Relaxed structures from a DFT study of interstitial F at the Σ5 (310)[001] symmetric tilt grain boundary in fluorite CoSi2

They can include metastable forms and reference structures, such as a clean host or a free molecule. Learned potentials proposed many of the starting structures, and made any amorphous part.

A bicrystal and its third vector (Co58FSi116), relaxed in r2SCAN:
175
Lattice="10.6311 0 -0.0084 0 8.4046 0.0006 -0.0197 0.0017 24.9211" pbc="T T T"
Co 2.73 0.778 0.029
Si 3.656 7.063 0.007
Co 8.015 0.841 0.07
Si 0.062 6.96 0.958
Si 1.295 2.662 1.146
Si 9.301 2.701 1.142
Si 6.722 2.499 1.175
Si 3.935 2.683 1.157
Co 5.469 6.503 1.217
Co 7.836 4.402 1.83
Si 4.042 0.041 1.968
Si 6.634 0.026 1.982
Si 9.235 0.227 1.964
Si 1.423 0.251 1.953
Co 2.626 4.317 1.97
Co 5.315 1.772 2.72
Co 10.606 1.846 2.803
Si 1.356 5.99 2.815
Si 9.26 5.997 2.778
Si 3.973 5.962 2.873
Si 6.679 6.002 3.005
Si 9.237 3.527 3.61
Co 2.657 7.712 3.632
Si 1.337 3.504 3.663
Si 3.984 3.467 3.669
Si 6.613 3.481 3.65
Co 8.002 7.718 3.673
Co 10.597 5.186 4.441
Si 1.316 0.981 4.489
Si 3.997 0.977 4.493
Si 6.625 0.97 4.499
Si 9.303 1.001 4.507
Co 5.304 5.144 4.556
Co 2.661 2.64 5.341
Co 7.945 2.665 5.314
Si 1.318 6.86 5.32
Si 3.981 6.86 5.336
Si 9.3 6.863 5.349
Si 6.637 6.868 5.375
Si 1.329 4.359 6.131
Co 5.305 0.143 6.196
Co 10.625 0.139 6.169
Si 3.967 4.32 6.208
Si 6.642 4.334 6.219
Si 9.284 4.352 6.152
Si 1.326 1.814 7.022
Si 6.628 1.833 7.05
Si 9.277 1.824 7.006
Co 2.652 6.029 7.015
Co 7.969 6.032 7.043
Si 3.969 1.812 7.059
Co 0.01 3.528 7.807
Si 1.324 7.704 7.831
Si 9.279 7.732 7.837
Co 5.308 3.521 7.912
Si 3.989 7.692 7.878
Si 6.606 7.683 7.896
Si 1.307 5.222 8.677
Si 3.939 5.177 8.708
Si 6.695 5.159 8.73
Si 9.336 5.221 8.679
Co 2.613 0.939 8.762
Co 7.93 0.972 8.752
Si 9.294 2.678 9.411
Si 1.31 2.681 9.503
Si 3.912 2.699 9.494
Si 6.628 2.727 9.644
Co 5.307 6.796 9.649
Co 0.007 6.994 9.559
Si 3.976 0.106 10.359
Si 6.583 0.119 10.394
Si 9.316 0.222 10.359
Co 8.147 4.319 10.414
Co 2.569 4.366 10.438
Si 1.294 0.277 10.579
Si 9.224 6.179 11.122
Co 5.147 1.871 11.184
Co 10.52 2.101 11.235
Si 6.676 5.867 11.207
Si 3.88 6.073 11.205
Si 1.347 6.181 11.155
Co 10.59 4.626 12.055
Si 1.758 3.171 12.286
Co 6.5 3.692 12.293
Si 4.175 3.781 12.255
Si 3.328 1.246 12.42
Co 7.858 7.573 12.445
Si 6.899 1.363 12.481
Si 8.74 3.29 12.469
Co 2.574 7.531 12.567
Si 9.297 0.979 12.663
Si 1.286 5.664 13.611
Si 6.639 5.734 13.613
Si 9.29 5.74 13.629
Si 3.882 5.894 13.64
Co 5.112 1.89 13.687
F 0.832 1.37 14.172
Co 2.758 3.995 14.317
Co 7.947 4.117 14.467
Si 1.491 8.086 14.521
Si 9.121 8.113 14.544
Si 3.973 8.388 14.47
Si 6.538 8.351 14.465
Co 5.276 6.628 15.201
Co -0.004 6.618 15.263
Si 1.492 2.461 15.448
Si 6.57 2.463 15.37
Si 9.074 2.452 15.419
Si 3.963 2.399 15.502
Si 1.337 4.922 16.105
Si 3.97 4.929 16.136
Co 2.687 0.661 16.236
Co 7.892 0.689 16.152
Si 9.256 4.943 16.157
Si 6.603 4.952 16.17
Co 10.609 3.198 16.862
Si 1.296 7.427 17.026
Si 4.003 7.393 17.025
Si 6.574 7.416 17.012
Si 9.274 7.432 17.025
Co 5.285 3.285 17.081
Si 1.297 1.521 17.848
Si 9.256 1.537 17.842
Co 2.63 5.736 17.818
Co 7.934 5.767 17.848
Si 3.988 1.55 17.913
Si 6.598 1.555 17.861
Si 1.282 4.044 18.638
Si 9.272 4.044 18.618
Si 3.932 4.076 18.732
Si 6.624 4.094 18.728
Co 5.292 8.256 18.727
Co 10.598 8.269 18.676
Co 2.603 2.371 19.534
Co 7.945 2.387 19.532
Si 1.308 6.573 19.525
Si 9.266 6.589 19.534
Si 3.945 6.575 19.569
Si 6.626 6.59 19.575
Si 9.265 0.698 20.345
Co 10.574 4.869 20.306
Si 1.313 0.665 20.369
Si 3.966 0.716 20.407
Si 6.609 0.717 20.394
Co 5.271 4.89 20.434
Si 1.235 3.164 21.171
Si 3.883 3.24 21.216
Si 6.654 3.243 21.222
Si 9.29 3.177 21.195
Co 2.629 7.435 21.276
Co 7.988 7.463 21.27
Si 1.274 5.738 21.949
Si 6.692 5.706 22.003
Si 9.296 5.719 22.015
Co 10.591 1.379 22.075
Co 5.275 1.623 22.142
Si 3.919 5.66 22.159
Co 2.417 4.042 22.882
Si 3.987 8.311 22.888
Si 6.615 8.315 22.86
Co 8.036 4.056 22.959
Si 1.315 8.122 23.077
Si 9.313 8.108 23.083
Si 1.373 2.171 23.627
Si 9.205 2.185 23.62
Co 5.408 6.561 23.646
Si 6.69 2.348 23.69
Si 3.898 2.537 23.698
Co 0.039 6.288 23.803
Co 10.569 3.732 24.466
Si 6.337 4.637 24.729
Co 4.001 4.784 24.751
Si 8.833 5.304 24.848
Si 1.759 5.15 24.9
Si 7.206 7.149 24.899
